Relaxed point defects in ScIn5Al5GaO18 (Cm)

Each is one defect in a periodic cell, named by the atoms that it adds and removes. Nearby atoms may have rearranged, and its site needn't be the most stable one. Unless it was free, the lattice is the bulk crystal's, which may come from another functional.

One interstitial H atom (Al15Ga3HIn15O54Sc3, charge +1), loosely relaxed in r2SCAN:
91
Lattice="0 9.4875 0 -7.5914 4.7437 5.8093 11.6478 0 5.8128" pbc="T T T"
Al -1.387 3.186 1.218
Al -1.389 6.301 1.219
Ga -1.292 9.488 1.377
O -0.499 1.649 1.454
O -0.554 4.744 1.461
O -0.501 7.839 1.452
In 1.65 1.589 1.806
In 1.594 4.744 1.803
In 1.65 7.897 1.806
O 3.759 1.556 2.479
O -2.658 3.171 2.468
O 3.711 4.742 2.522
O -2.659 6.314 2.47
O 3.758 7.93 2.478
O -2.717 9.487 2.536
O 1.499 3.16 3.347
O 1.499 6.328 3.346
O 1.528 9.488 3.358
In 3.645 3.143 4.017
Sc -2.75 4.744 4.03
In 3.646 6.342 4.017
In -2.773 7.876 4.041
Sc 3.652 9.486 4.03
In -2.774 11.098 4.041
O -0.642 4.744 4.343
O -0.612 7.911 4.341
O 5.767 9.486 4.338
O -0.613 11.065 4.341
O 5.809 3.161 4.363
O 5.808 6.322 4.361
Al 6.609 1.575 4.58
Al 0.21 3.167 4.588
Al 6.641 4.742 4.585
Al 0.21 6.321 4.588
Al 6.608 7.908 4.585
Al 0.227 9.488 4.588
O 9.798 3.2 5.333
O 3.319 4.743 5.328
O -3.043 6.256 5.347
O 9.795 6.29 5.335
O 3.377 7.96 5.334
O -3.122 9.487 5.318
O 3.376 11.012 5.335
O -3.043 12.718 5.346
O 9.603 9.499 5.413
H 8.637 9.554 5.59
O 7.214 1.514 6.235
O 7.196 7.958 6.245
O 0.735 3.165 6.261
O -5.714 4.742 6.271
O 7.126 4.74 6.267
O 0.736 6.321 6.261
O -5.693 7.912 6.256
O 0.7 9.487 6.27
O -5.694 11.062 6.254
Ga 3.906 4.741 7.043
Al -2.565 6.296 7.035
Al 3.842 7.932 7.018
Ga -2.547 9.487 7.041
Al 3.839 11.041 7.02
Al -2.565 12.678 7.035
O 4.733 3.077 7.29
O -1.718 4.743 7.29
O 4.729 6.405 7.293
O -1.699 7.836 7.287
O 4.682 9.487 7.272
O -1.698 11.138 7.287
In 6.879 3.145 7.595
In 0.417 4.743 7.598
In 6.875 6.334 7.6
In 0.43 7.906 7.607
In 0.429 11.069 7.609
In 6.781 9.483 7.666
O 2.569 7.95 8.267
O 2.568 11.029 8.27
O 2.566 4.742 8.365
O 6.773 4.741 9.164
O 0.345 6.311 9.176
O 6.719 7.888 9.164
O 0.358 9.487 9.176
O 6.717 11.085 9.16
O 0.343 12.664 9.179
In 2.5 6.389 9.763
Sc 2.471 9.489 9.845
In 2.489 12.591 9.772
O 4.582 9.487 10.144
O 4.602 6.305 10.179
O 4.597 12.671 10.179
Al 5.485 4.743 10.395
Al 5.429 7.908 10.407
Al 5.427 11.068 10.404

One interstitial H atom (Al15Ga3HIn15O54Sc3, charge -1), loosely relaxed in r2SCAN:
91
Lattice="0 9.4875 0 -7.5914 4.7437 5.8093 11.6478 0 5.8128" pbc="T T T"
Al -1.465 3.248 1.17
Al -1.468 6.265 1.169
O -0.508 1.815 1.308
O -0.508 7.698 1.293
O -0.581 4.757 1.446
Ga -1.244 9.502 1.37
In 1.552 1.601 1.841
In 1.568 4.756 1.788
In 1.548 7.914 1.842
O 3.733 1.578 2.471
O -2.708 3.219 2.453
O 3.704 4.757 2.503
O -2.707 6.297 2.456
O 3.732 7.937 2.471
O -2.799 9.501 2.477
H -0.41 9.493 2.744
O 1.488 3.192 3.363
O 1.488 6.324 3.363
O 1.66 9.504 3.447
In 3.64 3.157 4.002
Sc -2.78 4.756 4.035
In 3.641 6.358 4
In -2.77 7.898 3.982
Sc 3.665 9.502 4.04
In -2.769 11.106 3.978
O 5.794 3.186 4.337
O 5.794 6.33 4.337
O 5.785 9.501 4.332
O -0.668 4.757 4.351
O -0.64 7.847 4.394
O -0.64 11.153 4.392
Al 0.152 9.501 4.454
Al 6.604 1.6 4.587
Al 0.204 3.207 4.61
Al 6.636 4.758 4.579
Al 0.205 6.306 4.611
Al 6.604 7.915 4.587
O 9.661 3.282 5.304
O 3.303 4.758 5.305
O 9.652 6.23 5.305
O -3.072 6.282 5.326
O 3.405 7.967 5.346
O -3.081 9.503 5.284
O 3.404 11.036 5.346
O -3.072 12.719 5.325
O 9.788 9.504 5.408
O 0.612 9.5 6.194
O 7.083 1.603 6.263
O 0.751 3.21 6.273
O -5.767 4.756 6.301
O 7.067 4.757 6.278
O 0.748 6.303 6.274
O -5.64 7.922 6.269
O 7.082 7.911 6.264
O -5.639 11.08 6.271
Ga 3.821 4.757 7.046
Al -2.607 6.316 7.018
Al 3.831 7.935 7.041
Ga -2.552 9.502 7.019
Al 3.83 11.066 7.041
Al -2.608 12.685 7.017
O 4.684 3.119 7.294
O -1.756 4.756 7.267
O 4.683 6.395 7.297
O -1.721 7.841 7.279
O 4.654 9.501 7.315
O -1.72 11.162 7.281
In 6.807 3.176 7.634
In 0.392 4.757 7.649
In 6.808 6.339 7.633
In 0.422 7.921 7.572
In 6.807 9.5 7.605
In 0.423 11.079 7.572
O 2.547 7.932 8.276
O 2.547 11.071 8.279
O 2.513 4.757 8.368
O 0.324 9.501 9.132
O 6.735 4.759 9.2
O 0.306 6.351 9.164
O 6.706 7.914 9.167
O 6.706 11.089 9.165
O 0.307 12.653 9.164
Sc 2.457 9.5 9.794
In 2.447 6.354 9.89
In 2.446 12.65 9.895
O 4.613 6.348 10.157
O 4.57 9.503 10.196
O 4.614 12.654 10.156
Al 5.422 4.757 10.424
Al 5.439 7.925 10.429
Al 5.443 11.079 10.429

One interstitial H atom (Al30Ga6HIn30O108Sc6, atomic moments summing to 0.7 μB), loosely relaxed in r2SCAN:
181
Lattice="12.8261 0 0.0023 -4.0564 -4.7437 -11.6222 2.3567 9.4875 -11.621" pbc="T T T"
O 0.161 4.743 -22.78
Ga 9.749 4.748 -22.029
O 4.149 4.721 -21.775
In 6.292 4.741 -21.449
O 2.036 3.183 -20.775
O 8.412 4.745 -20.738
O 6.203 3.159 -19.897
O -0.174 4.743 -19.877
In 1.942 1.601 -19.236
In 8.355 3.139 -19.237
Sc 1.953 4.741 -19.214
In 8.359 6.349 -19.237
O 4.095 1.575 -18.898
O 10.508 3.167 -18.897
O 4.063 4.734 -18.899
O 10.512 6.324 -18.896
Al -1.498 1.581 -18.654
Al 4.916 3.16 -18.653
Al 11.343 4.744 -18.655
Al 4.921 6.303 -18.648
O 8.08 1.523 -17.907
O 1.668 3.219 -17.909
O 8.016 4.745 -17.945
O 1.668 6.267 -17.913
O 5.396 -0.001 -16.967
O -0.981 1.578 -16.984
O 5.432 3.161 -16.982
O 11.81 4.743 -16.97
O 5.44 6.312 -16.98
Ga 2.16 -0.001 -16.213
Al 8.546 1.554 -16.215
Al 2.131 3.187 -16.217
Ga 8.576 4.742 -16.218
Al 2.133 6.299 -16.221
O 9.388 -0.002 -15.961
O 3.002 1.65 -15.964
O 9.417 3.09 -15.963
O 2.974 4.743 -15.963
O 9.417 6.393 -15.963
In -1.294 0.003 -15.63
In 5.137 1.583 -15.622
In 11.554 3.159 -15.624
In 5.118 4.738 -15.631
In 11.552 6.329 -15.626
O 7.274 -1.555 -14.964
O 7.274 1.552 -14.964
O 0.86 3.189 -14.965
O 0.86 6.301 -14.97
O 7.273 7.927 -14.965
O 0.825 0.001 -14.917
O 7.238 4.74 -14.927
O -1.386 -1.582 -14.084
O 5.062 -0.001 -14.06
O -1.386 1.584 -14.086
O 5.025 3.159 -14.084
O 11.471 4.747 -14.069
O 5.025 6.323 -14.084
O 11.439 7.904 -14.086
In 7.179 -3.139 -13.428
In 0.768 -1.61 -13.413
Sc 7.187 -0.001 -13.403
In 0.767 1.611 -13.414
In 7.178 3.136 -13.426
Sc 0.773 4.75 -13.412
In 7.18 6.343 -13.426
In 13.593 7.885 -13.429
O -3.494 -3.166 -13.09
O 2.923 -1.583 -13.09
O 9.297 -0.001 -13.089
O 2.921 1.581 -13.091
O 9.331 3.164 -13.088
O 2.882 4.743 -13.09
O 9.333 6.322 -13.087
O 2.919 7.907 -13.087
Al 3.737 -3.171 -12.841
Al -2.677 -1.577 -12.846
Al 3.748 0 -12.843
Al 10.149 1.576 -12.844
Al 3.736 3.169 -12.84
Al 10.165 4.743 -12.845
Al 3.736 6.318 -12.842
Al 10.15 7.911 -12.843
O 0.461 -3.243 -12.107
O 6.902 -1.523 -12.097
O 0.424 0.001 -12.132
O 6.901 1.52 -12.096
O 0.462 3.242 -12.108
O 6.838 4.74 -12.134
O 13.312 6.273 -12.099
O 6.898 7.957 -12.098
O 4.27 -3.176 -11.175
O -2.166 -1.582 -11.175
O 4.205 0 -11.151
O 10.661 1.58 -11.173
O 4.268 3.172 -11.175
O 10.63 4.742 -11.158
O 4.253 6.322 -11.172
O 10.666 7.906 -11.172
Al 0.942 -3.221 -10.423
Al 7.365 -1.557 -10.406
Ga 1 0 -10.409
Al 7.364 1.554 -10.405
Al 0.941 3.218 -10.423
Ga 7.392 4.736 -10.406
Al 13.775 6.314 -10.407
Al 7.362 7.914 -10.407
O 8.236 -3.092 -10.152
O 1.835 -1.702 -10.231
O 1.833 1.7 -10.226
O 8.237 3.089 -10.15
O 1.792 4.763 -10.154
O 8.237 6.383 -10.151
O 14.65 7.845 -10.15
O 8.206 -0.001 -10.148
In -2.456 -3.159 -9.816
In 3.962 -1.597 -9.822
In 10.349 0 -9.827
In 3.959 1.595 -9.818
In 10.37 3.156 -9.813
In 3.935 4.743 -9.826
In 10.372 6.327 -9.814
In 3.959 7.9 -9.814
O -0.316 -3.194 -9.159
O 6.095 -1.555 -9.154
O 6.094 1.554 -9.152
O 12.509 3.192 -9.156
O 12.506 6.301 -9.152
O -0.376 -0.001 -9.136
O 6.055 4.74 -9.115
H 2.005 -0.022 -8.869
O 3.846 -3.161 -8.275
O 10.261 -1.586 -8.274
O 10.261 1.585 -8.273
O 3.845 3.16 -8.273
O 10.295 4.743 -8.253
O 3.846 6.326 -8.275
O 3.921 -0.001 -8.221
In -0.412 -1.606 -7.623
Sc 6.031 0 -7.587
In -0.411 1.605 -7.623
In 6.002 3.137 -7.614
Sc 12.422 4.745 -7.59
O 8.131 0 -7.276
O 8.155 3.163 -7.274
O 1.706 4.751 -7.277
O 1.743 -1.598 -7.245
O 1.744 1.595 -7.246
Al 8.976 -1.578 -7.031
Al 2.573 -0.001 -7.016
Al 8.977 1.578 -7.029
Al 2.563 3.182 -7.024
Al 8.987 4.742 -7.032
O 5.732 -1.524 -6.285
O -0.737 -0.001 -6.33
O 5.732 1.523 -6.283
O 12.137 3.22 -6.287
O 5.659 4.741 -6.319
O 9.492 -1.577 -5.361
O 9.492 1.578 -5.359
O 3.084 3.172 -5.356
O 3.045 -0.002 -5.337
Al 6.19 -1.558 -4.593
Ga -0.19 0 -4.599
Al 6.189 1.556 -4.59
Al 12.602 3.187 -4.595
O 0.647 -1.653 -4.342
O 7.031 -0.001 -4.337
O 0.649 1.652 -4.341
O 7.06 3.093 -4.339
In 2.781 -1.593 -4.002
In 9.176 0 -4.011
In 2.784 1.588 -3.998
In 9.194 3.157 -3.999
O 11.296 0.001 -3.309
O 4.918 1.556 -3.34
O 9.082 1.581 -2.462
O 2.702 -0.005 -2.447
Sc 4.829 -0.007 -1.788
O 6.939 -0.002 -1.467
Al 1.396 -0.001 -1.224
O 10.896 0.001 -0.514
